Relaxed structures from a DFT study of these cases:
- solid Zr(C7H7)(C5H5) (C7H7 has SMILES C1=CC=C[CH-]C=C1); molecular crystal, 4 formula units per primitive cell
- gaseous Zr(C7H7)(C5H5) (C7H7 has SMILES C1=CC=C[CH-]C=C1); 4 formula units per primitive cell

They can include metastable forms, forms that only their symmetry keeps from distorting, and reference structures, such as a clean host or a free molecule. Many lattices were held, and may come from another functional.

The crystal (Zr(C7H7)(C5H5)), relaxed in rev-vdW-DF2 with the lattice free:
{"group": "Pnma", "cell": {"a": 10.979, "b": 10.479, "c": 8.208}, "sites": [["C", "4c", 0.0892, 0.25, 0.7414], ["C", "4c", 0.1534, 0.75, 0.9534], ["C", "8d", 0.0307, 0.1398, 0.6756], ["C", "8d", 0.0634, 0.682, 0.4316], ["C", "8d", 0.1538, 0.1817, 0.1707], ["C", "8d", 0.191, 0.6269, 0.8966], ["C", "8d", 0.2231, 0.0964, 0.2709], ["H", "4c", 0.0953, 0.75, 0.0616], ["H", "4c", 0.1655, 0.25, 0.8265], ["H", "8d", 0.0543, 0.0409, 0.7022], ["H", "8d", 0.0838, 0.1374, 0.0948], ["H", "8d", 0.1245, 0.6219, 0.503], ["H", "8d", 0.1578, 0.5457, 0.9673], ["H", "8d", 0.2007, 0.5048, 0.2584], ["Zr", "4c", 0.1341, 0.25, 0.4428]]}

A free molecule (12 C, 12 H and 1 Zr atoms), relaxed in rev-vdW-DF2:
25
pbc="F F F"
H 1.322 -2.85 0.107
H 1.46 -1.877 -2.055
H 1.347 -1.768 2.222
H 1.654 0.417 -2.636
H 1.513 0.553 2.696
H 1.757 2.306 -1.2
H 1.694 2.366 1.173
H -2.402 -2.115 -0.01
H -2.217 -0.588 -2.232
H -2.333 -0.477 2.139
H -2.03 1.996 -1.457
H -2.101 2.064 1.244
C 1.506 -1.774 0.085
C 1.59 -1.187 -1.218
C 1.521 -1.122 1.36
C 1.708 0.195 -1.569
C 1.622 0.277 1.645
C 1.768 1.334 -0.703
C 1.73 1.37 0.728
C -2.314 -1.031 -0.035
C -2.216 -0.226 -1.206
C -2.277 -0.168 1.097
C -2.118 1.135 -0.797
C -2.155 1.171 0.626
Zr -0.028 -0.001 -0.001

A free molecule (12 C, 12 H and 1 Zr atoms), relaxed in rev-vdW-DF2:
25
pbc="F F F"
H 1.026 1.027 -2.784
H 0.859 2.776 -1.188
H 1.548 -1.262 -2.424
H 1.173 2.67 1.164
H 2.03 -2.366 -0.378
H 1.73 0.787 2.499
H 2.112 -1.455 1.813
H -2.011 0.148 2.483
H -1.622 -2.33 1.475
H -2.608 1.801 0.429
H -1.978 -2.208 -1.202
H -2.588 0.345 -1.848
C 1.311 0.763 -1.764
C 1.211 1.818 -0.802
C 1.625 -0.617 -1.547
C 1.4 1.753 0.616
C 1.916 -1.283 -0.313
C 1.735 0.618 1.421
C 1.965 -0.733 1.007
C -2.082 -0.134 1.435
C -1.877 -1.44 0.904
C -2.396 0.736 0.353
C -2.065 -1.376 -0.506
C -2.386 -0.031 -0.847
Zr -0.027 -0.006 0.003
